Relaxed structures from a DFT study of P on N's site at the threading mixed (a+c) dislocation in GaN (P63mc)

They can include metastable forms and reference structures, such as a clean host or a free molecule. Learned potentials proposed many of the starting structures, and made any amorphous part.

The defect in the dipole's cell (Ga336N335P, charge -2), relaxed in r2SCAN:
672
Lattice="19.2073 -19.3712 2.4399 18.9034 19.3712 -3.2153 0 0 10.3674" pbc="T T T"
N 21.725 9.218 -1.772
N 16.986 11.989 -1.817
N 23.356 11.998 -1.785
N 20.196 11.984 -1.732
N 15.514 14.836 -1.715
N 18.766 14.767 -1.61
N 21.951 14.764 -1.613
Ga 28.048 7.452 -1.53
Ga 13.699 10.161 -1.489
Ga 15.31 7.288 -1.354
Ga 26.461 10.165 -1.38
N 20.646 17.539 -1.406
N 17.463 17.572 -1.407
Ga 26.617 4.723 -1.167
Ga 24.918 7.429 -1.219
Ga 16.913 10.118 -1.236
Ga 23.311 10.162 -1.178
Ga 15.366 12.945 -1.225
Ga 24.953 12.918 -1.179
Ga 18.557 7.35 -1.131
Ga 21.762 7.392 -1.091
Ga 20.129 10.134 -1.131
Ga 18.596 12.898 -1.084
Ga 21.793 12.909 -1.069
Ga 23.503 4.656 -0.97
Ga 28.584 2.087 -0.863
Ga 20.332 4.615 -0.928
Ga 17.171 15.693 -0.942
Ga 20.383 15.674 -0.906
Ga 25.434 1.929 -0.761
Ga 32.2 1.24 -0.659
Ga 22.283 1.871 -0.674
Ga 19.086 18.448 -0.688
Ga 35.339 0.96 -0.629
Ga 19.128 1.826 -0.647
N 32.573 4.783 -0.398
N 7.088 4.647 -0.272
Ga 12.848 0.54 -0.131
Ga 34.168 3.771 -0.136
N 10.363 4.576 -0.099
Ga 9.886 0.844 0.035
Ga 6.74 0.916 0.048
N 8.872 7.405 -0.049
Ga 29.369 -3.513 0.054
Ga 3.578 0.923 0.063
N 10.543 10.225 0.137
N 31.351 -4.379 0.223
N 29.559 4.81 0.229
N 12.13 7.314 0.25
Ga 16.783 -3.798 0.299
Ga 5.452 3.702 0.27
Ga 8.661 3.67 0.34
N 13.741 4.394 0.431
N 27.987 7.479 0.409
Ga 7.221 6.481 0.46
N 13.752 10.148 0.473
Ga 11.933 3.578 0.57
N 15.343 7.264 0.615
N 26.416 10.189 0.564
N 12.207 -4.771 0.72
Ga 31.19 4.068 0.682
Ga 10.435 6.421 0.658
N 24.893 7.429 0.726
N 16.939 10.114 0.728
N 15.418 12.962 0.737
Ga 15.4 -6.588 0.821
Ga 31.312 -6.247 0.85
N 26.585 4.71 0.773
N 18.573 7.327 0.831
N 20.131 10.135 0.825
N 23.29 10.172 0.772
N 24.912 12.95 0.769
N 10.652 -7.435 0.876
N 17.123 4.497 0.922
Ga 29.614 6.607 0.859
N 21.761 7.382 0.862
Ga 12.099 9.212 0.908
N 18.606 12.916 0.874
N 21.774 12.932 0.883
N 33.47 -1.668 1.016
N 20.351 4.585 1.031
N 23.504 4.641 0.98
Ga 13.683 6.289 1.045
Ga 28.028 9.277 1.047
N 17.202 15.733 1.007
N 20.37 15.711 1.046
N 28.621 2.036 1.086
N 7.563 -7.384 1.233
Ga 13.849 -4.057 1.178
N 25.439 1.92 1.193
Ga 15.297 9.162 1.228
Ga 13.731 12.043 1.169
Ga 12.284 -6.583 1.326
N 9.236 -4.665 1.266
Ga 33.084 -3.565 1.335
N 30.273 -0.485 1.323
N 35.358 1.022 1.331
N 32.229 1.355 1.28
N 15.994 1.643 1.338
N 19.147 1.783 1.31
N 22.299 1.847 1.281
Ga 26.506 6.544 1.287
Ga 24.888 9.255 1.333
N 19.066 18.497 1.265
Ga 28.192 3.858 1.355
Ga 16.962 6.392 1.413
Ga 18.524 9.197 1.426
Ga 16.962 11.979 1.41
Ga 23.357 11.994 1.45
Ga 10.702 -9.24 1.487
N 6.178 -4.605 1.504
N 27.235 -0.742 1.462
Ga 20.193 6.452 1.544
Ga 23.371 6.491 1.501
Ga 21.727 9.229 1.459
Ga 20.18 11.978 1.496
Ga 15.508 14.803 1.519
N 11.202 -1.985 1.56
N 21.04 -0.957 1.619
N 24.174 -0.901 1.554
Ga 15.577 3.52 1.569
Ga 25.119 3.762 1.635
Ga 18.748 14.75 1.608
Ga 21.934 14.749 1.615
N 8.066 -1.848 1.688
N 14.752 -1.367 1.691
N 17.878 -1.053 1.699
Ga 18.799 3.653 1.727
Ga 21.985 3.706 1.738
Ga 9.175 -6.504 1.776
Ga 10.839 -3.823 1.847
N 4.91 -1.828 1.773
Ga 35.127 -0.871 1.766
Ga 32.081 -0.597 1.848
N 12.826 0.569 1.799
N 34.147 3.867 1.799
Ga 17.445 17.53 1.816
Ga 20.62 17.516 1.82
N 22.955 -3.704 1.885
N 26.062 -3.647 1.856
N 29.058 -3.361 1.861
Ga 27.094 1.099 1.9
Ga 30.334 1.458 1.945
N 19.836 -3.747 1.987
N 3.603 0.946 2.018
N 6.763 0.942 2.002
N 9.898 0.883 1.986
Ga 20.783 0.916 2.041
Ga 23.937 0.966 1.982
N 23.077 -14.723 2.127
N 24.8 -6.462 2.13
Ga 7.779 -3.706 2.139
Ga 28.899 -1.541 2.133
Ga 17.652 0.835 2.083
Ga 33.842 2.007 2.106
N 19.906 -14.723 2.19
N 23.268 -9.231 2.244
N 21.61 -6.491 2.159
N 16.755 -3.881 2.235
Ga 14.648 0.58 2.239
N 5.476 3.723 2.228
N 21.633 -11.983 2.264
N 24.833 -11.968 2.252
N 20.093 -9.252 2.344
N 26.491 -9.198 2.314
N 28.052 -6.401 2.272
Ga 4.649 -3.688 2.269
Ga 22.674 -1.834 2.324
Ga 25.819 -1.767 2.264
N 8.688 3.699 2.303
N 16.787 -14.661 2.375
N 18.478 -11.972 2.423
N 18.468 -6.541 2.352
Ga 19.529 -1.881 2.408
Ga 12.875 -1.395 2.398
Ga 9.709 -1.001 2.387
N 7.24 6.493 2.42
Ga 19.616 -18.453 2.537
Ga 16.379 -2.035 2.516
Ga 3.356 -0.921 2.505
Ga 6.528 -0.927 2.46
N 11.959 3.594 2.524
N 31.071 3.797 2.498
N 16.94 -9.259 2.606
Ga 24.581 -4.581 2.603
Ga 27.749 -4.478 2.58
N 10.465 6.425 2.624
Ga 21.482 -15.684 2.728
N 15.341 -11.937 2.74
Ga 21.45 -4.624 2.651
Ga 11.561 1.702 2.716
Ga 2.048 1.846 2.742
Ga 8.387 1.822 2.732
Ga 5.217 1.855 2.72
Ga 18.34 -15.683 2.835
Ga 23.235 -7.372 2.814
N 15.341 -6.561 2.759
N 31.426 -6.282 2.827
Ga 18.37 -4.686 2.835
Ga 32.68 4.689 2.849
N 29.55 6.556 2.796
Ga 20.067 -12.923 2.936
Ga 23.23 -12.904 2.852
Ga 21.701 -10.155 2.925
Ga 24.883 -10.118 2.904
Ga 20.085 -7.414 2.929
Ga 26.455 -7.312 2.875
Ga 7.105 4.622 2.949
N 12.13 9.171 2.881
Ga 28.103 -10.088 3.048
N 13.794 -9.239 2.999
N 13.727 -3.778 2.996
N 13.744 6.281 3.024
N 27.98 9.252 2.987
Ga 18.555 -10.168 3.106
Ga 10.362 4.534 3.112
N 13.847 11.886 3.127
Ga 16.942 -12.893 3.168
N 12.212 -11.891 3.181
Ga 16.969 -7.444 3.22
Ga 29.744 -7.214 3.18
N 26.452 6.503 3.23
Ga 8.86 7.396 3.165
N 15.367 9.104 3.198
N 12.221 -6.526 3.266
Ga 15.315 -4.724 3.317
N 33.227 -3.503 3.287
N 28.095 3.77 3.293
N 24.864 9.239 3.279
Ga 10.513 10.221 3.335
Ga 15.419 -10.148 3.435
N 10.646 -9.203 3.428
N 17.003 6.355 3.379
N 18.555 9.181 3.387
N 21.73 9.215 3.412
N 17.015 11.969 3.372
N 23.363 11.996 3.399
N 15.541 3.513 3.517
Ga 29.702 4.754 3.477
N 20.191 6.424 3.501
N 23.342 6.459 3.451
Ga 12.084 7.291 3.458
N 20.21 11.976 3.452
N 15.756 14.829 3.472
Ga 13.836 -12.809 3.579
N 25.057 3.709 3.582
N 18.849 14.759 3.567
N 21.98 14.761 3.568
Ga 13.845 -7.447 3.66
N 9.117 -6.461 3.719
N 35.126 -0.813 3.72
N 18.769 3.615 3.687
N 21.94 3.663 3.693
Ga 13.774 4.415 3.664
Ga 28.049 7.454 3.654
Ga 13.738 10.071 3.696
N 10.743 -3.738 3.781
N 32.09 -0.568 3.786
Ga 15.325 7.258 3.831
Ga 26.462 10.165 3.804
N 20.663 17.542 3.777
N 17.499 17.58 3.779
Ga 12.274 -10.109 3.856
Ga 31.562 -4.419 3.896
N 23.876 0.915 3.939
N 27.042 1.038 3.861
N 30.29 1.389 3.886
Ga 16.922 10.105 3.946
Ga 15.38 12.949 3.918
Ga 12.357 -4.727 3.966
N 17.606 0.79 4.033
N 20.731 0.865 3.995
Ga 26.618 4.726 4.016
Ga 24.919 7.43 3.965
Ga 23.314 10.161 4.006
Ga 24.957 12.918 4.003
Ga 10.718 -7.417 4.121
N 7.717 -3.656 4.084
N 28.87 -1.574 4.073
N 33.852 2.091 4.055
Ga 17.092 4.544 4.139
Ga 18.561 7.343 4.053
Ga 21.764 7.39 4.093
Ga 20.134 10.13 4.052
Ga 18.611 12.897 4.093
Ga 21.801 12.908 4.112
N 4.608 -3.647 4.218
N 25.771 -1.821 4.224
Ga 33.469 -1.748 4.243
N 14.611 0.548 4.172
Ga 23.503 4.658 4.215
Ga 17.29 15.695 4.249
N 22.622 -1.886 4.279
N 12.822 -1.326 4.334
N 9.653 -0.95 4.346
Ga 28.582 2.1 4.32
Ga 20.334 4.613 4.256
Ga 20.426 15.674 4.278
N 19.477 -1.938 4.362
N 6.477 -0.88 4.415
Ga 25.426 1.941 4.428
N 19.638 -18.421 4.493
Ga 7.589 -7.385 4.474
Ga 9.266 -4.691 4.51
Ga 29.451 -3.438 4.543
N 16.376 -2.116 4.466
N 3.318 -0.877 4.459
Ga 32.203 1.26 4.531
Ga 19.129 1.824 4.537
Ga 22.281 1.873 4.51
Ga 19.107 18.456 4.495
N 21.404 -4.667 4.602
N 24.575 -4.617 4.56
N 27.783 -4.519 4.557
Ga 30.291 -0.487 4.586
Ga 35.34 0.965 4.554
Ga 15.978 1.718 4.561
N 21.501 -15.661 4.681
Ga 6.173 -4.621 4.739
Ga 27.281 -0.75 4.72
N 11.501 1.783 4.674
N 2.008 1.889 4.696
N 5.179 1.894 4.675
N 8.352 1.868 4.688
N 18.348 -15.647 4.784
N 23.238 -12.89 4.806
N 23.212 -7.39 4.769
N 26.462 -7.328 4.837
N 18.293 -4.745 4.779
Ga 11.152 -2.072 4.794
Ga 21.032 -0.921 4.848
Ga 24.178 -0.877 4.787
N 32.575 4.785 4.788
N 20.061 -12.905 4.885
N 21.684 -10.153 4.876
N 24.887 -10.117 4.861
N 20.038 -7.434 4.876
Ga 8.036 -1.881 4.915
Ga 14.728 -1.283 4.929
Ga 17.867 -0.992 4.923
N 7.088 4.642 4.911
N 28.124 -10.103 5.014
Ga 4.882 -1.85 5.001
Ga 34.17 3.774 5.05
N 16.916 -12.864 5.109
N 18.52 -10.166 5.051
Ga 22.972 -3.673 5.119
Ga 26.163 -3.617 5.093
Ga 12.849 0.539 5.052
N 10.363 4.572 5.084
N 8.87 7.392 5.133
Ga 18.09 -17.514 5.246
N 16.899 -7.473 5.162
N 29.779 -7.262 5.161
Ga 19.84 -3.708 5.222
Ga 9.886 0.843 5.219
Ga 3.577 0.922 5.246
Ga 6.74 0.916 5.232
Ga 24.806 -6.423 5.349
N 15.195 -4.815 5.253
N 10.54 10.189 5.311
Ga 19.955 -14.76 5.424
Ga 23.11 -14.749 5.355
N 15.364 -10.159 5.376
Ga 21.621 -6.462 5.389
N 29.558 4.808 5.415
N 12.132 7.303 5.434
N 13.774 -12.834 5.518
Ga 21.665 -11.991 5.497
Ga 24.846 -11.969 5.476
Ga 23.281 -9.212 5.474
Ga 26.489 -9.17 5.532
Ga 28.07 -6.312 5.49
Ga 16.784 -3.798 5.483
Ga 5.451 3.699 5.453
Ga 8.661 3.668 5.524
Ga 16.86 -14.715 5.615
Ga 20.123 -9.241 5.58
N 13.77 -7.48 5.6
Ga 18.495 -6.511 5.592
N 32.226 -4.8 5.618
N 13.745 4.388 5.616
Ga 7.218 6.474 5.643
N 27.987 7.477 5.594
Ga 18.531 -11.991 5.662
N 13.764 10.111 5.672
N 26.417 10.188 5.748
N 12.212 -10.132 5.795
Ga 16.991 -9.269 5.848
Ga 11.934 3.576 5.754
Ga 10.434 6.414 5.843
N 15.35 7.252 5.803
N 12.209 -4.77 5.903
Ga 31.19 4.068 5.863
N 24.895 7.427 5.91
N 16.942 10.105 5.913
N 15.415 12.946 5.903
Ga 15.41 -11.973 5.981
Ga 15.402 -6.588 6.004
N 26.586 4.705 5.958
Ga 29.613 6.605 6.043
N 18.576 7.323 6.016
N 21.764 7.379 6.046
N 20.133 10.133 6.01
N 23.291 10.171 5.956
N 24.912 12.95 5.952
N 10.654 -7.434 6.059
Ga 31.472 -6.414 6.097
N 17.127 4.493 6.109
Ga 12.096 9.197 6.093
N 18.607 12.914 6.055
N 21.775 12.931 6.067
Ga 13.852 -9.271 6.243
N 33.513 -1.69 6.209
N 20.355 4.581 6.215
N 23.511 4.634 6.166
Ga 13.684 6.284 6.23
Ga 28.028 9.275 6.23
N 17.222 15.728 6.211
N 20.376 15.71 6.234
N 28.628 2.03 6.27
Ga 12.281 -11.932 6.424
N 7.566 -7.384 6.416
N 9.24 -4.665 6.449
Ga 13.85 -4.057 6.362
N 25.46 1.896 6.385
Ga 15.306 9.146 6.419
Ga 13.754 11.994 6.357
N 19.069 18.498 6.45
Ga 12.285 -6.583 6.51
N 30.286 -0.451 6.509
N 35.371 1.025 6.514
N 32.249 1.349 6.468
N 15.997 1.642 6.523
N 19.152 1.781 6.495
N 22.308 1.841 6.467
Ga 28.191 3.849 6.542
Ga 26.506 6.54 6.471
Ga 24.889 9.253 6.517
Ga 33.346 -3.626 6.552
Ga 16.966 6.387 6.599
Ga 18.528 9.194 6.61
Ga 21.729 9.226 6.643
Ga 16.963 11.973 6.58
Ga 23.358 11.994 6.633
Ga 10.703 -9.239 6.671
N 6.189 -4.606 6.686
N 11.204 -1.984 6.743
N 24.204 -0.916 6.741
N 27.314 -0.815 6.67
Ga 20.196 6.449 6.728
Ga 23.374 6.486 6.685
Ga 20.181 11.975 6.678
Ga 15.551 14.779 6.688
N 21.053 -0.96 6.804
Ga 15.576 3.519 6.751
Ga 25.127 3.747 6.821
Ga 18.762 14.742 6.8
Ga 21.938 14.748 6.802
N 8.07 -1.847 6.872
N 14.754 -1.367 6.875
N 17.884 -1.054 6.884
Ga 35.153 -0.869 6.944
Ga 18.802 3.651 6.912
Ga 21.99 3.701 6.923
Ga 9.177 -6.503 6.96
Ga 10.842 -3.822 7.031
P 29.816 -3.729 7.033
N 4.918 -1.827 6.956
Ga 32.101 -0.618 7.014
N 12.828 0.57 6.982
N 34.149 3.866 6.985
Ga 17.451 17.534 7.003
Ga 20.623 17.516 7.005
N 22.989 -3.708 7.073
N 26.176 -3.681 7.061
Ga 27.127 1.06 7.084
Ga 30.353 1.464 7.134
N 18.056 -17.457 7.2
N 19.849 -3.748 7.172
N 3.608 0.948 7.201
N 6.766 0.943 7.186
N 9.9 0.884 7.17
Ga 20.789 0.913 7.226
Ga 23.949 0.955 7.169
N 23.075 -14.726 7.31
N 21.612 -6.49 7.341
N 24.802 -6.471 7.308
Ga 7.786 -3.706 7.322
Ga 29.002 -1.604 7.345
Ga 17.655 0.835 7.267
Ga 33.854 2.004 7.291
N 19.906 -14.723 7.374
N 21.632 -11.984 7.447
N 24.829 -11.977 7.434
N 23.267 -9.232 7.428
N 16.76 -3.881 7.419
Ga 14.65 0.58 7.422
N 5.477 3.723 7.411
N 20.092 -9.25 7.527
N 26.482 -9.225 7.493
N 18.469 -6.54 7.536
N 28.035 -6.473 7.461
Ga 4.665 -3.688 7.453
Ga 22.692 -1.837 7.51
Ga 25.853 -1.795 7.456
N 8.69 3.702 7.487
N 16.788 -14.659 7.559
N 18.478 -11.971 7.607
Ga 19.537 -1.881 7.591
Ga 12.876 -1.395 7.582
Ga 9.712 -1 7.571
Ga 6.533 -0.926 7.644
N 7.239 6.492 7.604
Ga 19.615 -18.454 7.719
Ga 16.382 -2.035 7.7
Ga 3.366 -0.919 7.689
N 11.96 3.598 7.709
N 31.069 3.785 7.681
N 16.94 -9.258 7.79
Ga 21.469 -4.623 7.834
Ga 24.629 -4.588 7.777
N 10.468 6.432 7.81
Ga 21.481 -15.685 7.911
N 15.341 -11.936 7.924
N 15.342 -6.56 7.943
Ga 27.843 -4.559 7.872
Ga 11.563 1.704 7.901
Ga 2.053 1.849 7.926
Ga 8.39 1.823 7.916
Ga 5.22 1.856 7.904
Ga 18.34 -15.682 8.018
Ga 23.227 -12.909 8.035
Ga 23.233 -7.372 7.997
Ga 26.432 -7.349 8.049
Ga 18.377 -4.685 8.018
Ga 32.679 4.684 8.031
N 29.55 6.551 7.98
Ga 20.066 -12.923 8.12
Ga 21.699 -10.155 8.109
Ga 24.875 -10.131 8.086
Ga 20.087 -7.412 8.112
N 31.423 -6.421 8.052
Ga 7.106 4.622 8.133
N 12.124 9.196 8.067
Ga 28.095 -10.108 8.229
N 13.794 -9.239 8.183
N 13.728 -3.778 8.179
N 13.741 6.294 8.207
N 27.978 9.25 8.171
Ga 18.555 -10.167 8.29
Ga 10.364 4.539 8.297
N 13.754 12.051 8.324
Ga 16.942 -12.892 8.351
N 12.212 -11.891 8.365
Ga 16.97 -7.443 8.404
Ga 29.703 -7.281 8.365
N 12.222 -6.525 8.449
N 26.451 6.5 8.414
Ga 8.858 7.394 8.351
N 15.332 9.158 8.387
Ga 15.317 -4.723 8.5
N 33.275 -3.543 8.504
N 28.095 3.76 8.481
N 24.862 9.239 8.463
Ga 10.5 10.221 8.531
Ga 15.419 -10.147 8.619
N 10.646 -9.203 8.612
N 16.99 6.373 8.564
N 23.341 6.458 8.634
Ga 12.086 7.308 8.644
N 18.544 9.19 8.57
Ga 31.551 -4.496 8.653
N 15.538 3.519 8.699
Ga 29.701 4.749 8.66
N 20.187 6.427 8.685
Ga 13.836 -12.808 8.763
Ga 13.845 -7.447 8.844
N 25.059 3.7 8.766
Ga 13.774 4.424 8.848
N 9.117 -6.461 8.903
N 35.129 -0.819 8.9
N 18.765 3.62 8.871
N 21.939 3.662 8.876
Ga 12.274 -10.109 9.04
N 10.744 -3.738 8.965
N 32.092 -0.592 8.954
N 27.054 1.009 9.038
Ga 12.358 -4.727 9.15
N 23.879 0.908 9.123
N 30.286 1.361 9.073
N 17.605 0.791 9.217
N 20.731 0.864 9.178
N 33.847 2.083 9.241
Ga 10.718 -7.417 9.304
N 7.718 -3.656 9.268
N 28.915 -1.708 9.324
Ga 17.085 4.553 9.32
N 4.61 -3.647 9.404
N 25.779 -1.841 9.405
Ga 33.477 -1.757 9.422
N 14.611 0.55 9.355
N 19.477 -1.938 9.545
N 22.625 -1.889 9.462
N 12.822 -1.325 9.518
N 9.653 -0.949 9.53
N 16.376 -2.115 9.649
N 3.319 -0.877 9.643
N 6.478 -0.879 9.599
N 19.648 -18.415 9.676
Ga 7.59 -7.385 9.658
Ga 9.267 -4.691 9.694
N 24.577 -4.63 9.73
Ga 15.978 1.72 9.744
N 21.404 -4.669 9.783
N 27.813 -4.587 9.818
Ga 30.296 -0.523 9.765
N 21.502 -15.659 9.865
Ga 6.174 -4.621 9.924
Ga 27.304 -0.781 9.9
N 11.501 1.785 9.858
N 2.009 1.89 9.88
N 5.179 1.896 9.859
N 8.352 1.87 9.872
N 18.35 -15.645 9.968
N 23.236 -12.892 9.99
N 24.877 -10.128 10.045
N 23.202 -7.394 9.952
N 26.425 -7.359 10.016
N 18.293 -4.745 9.962
Ga 11.152 -2.072 9.977
Ga 21.034 -0.923 10.031
Ga 24.185 -0.883 9.97
N 20.059 -12.905 10.069
N 21.68 -10.155 10.06
N 20.034 -7.435 10.059
Ga 8.036 -1.881 10.099
Ga 14.728 -1.282 10.113
Ga 17.867 -0.991 10.106
N 18.518 -10.166 10.234
N 28.116 -10.108 10.198
Ga 4.883 -1.85 10.186
N 16.915 -12.864 10.293
N 16.897 -7.474 10.346
N 29.724 -7.281 10.34
Ga 22.974 -3.677 10.298
Ga 26.152 -3.63 10.284
Ga 18.098 -17.512 10.43
N 15.194 -4.815 10.437
Ga 19.84 -3.709 10.405
Ga 23.111 -14.75 10.54
Ga 24.791 -6.429 10.538
Ga 19.956 -14.759 10.608
N 15.363 -10.16 10.56
Ga 21.615 -6.462 10.574
N 13.772 -12.838 10.702
Ga 21.664 -11.992 10.681
Ga 24.842 -11.975 10.662
Ga 23.276 -9.215 10.657
Ga 26.475 -9.188 10.72
Ga 28.015 -6.386 10.68
Ga 16.861 -14.714 10.8
Ga 18.53 -11.991 10.846
Ga 20.121 -9.241 10.764
N 13.769 -7.48 10.784
Ga 18.492 -6.511 10.776
N 12.211 -10.134 10.979
Ga 16.989 -9.27 11.031
Ga 15.408 -11.975 11.165
Ga 13.851 -9.272 11.427
Ga 12.28 -11.934 11.608
N 18.055 -17.459 12.385
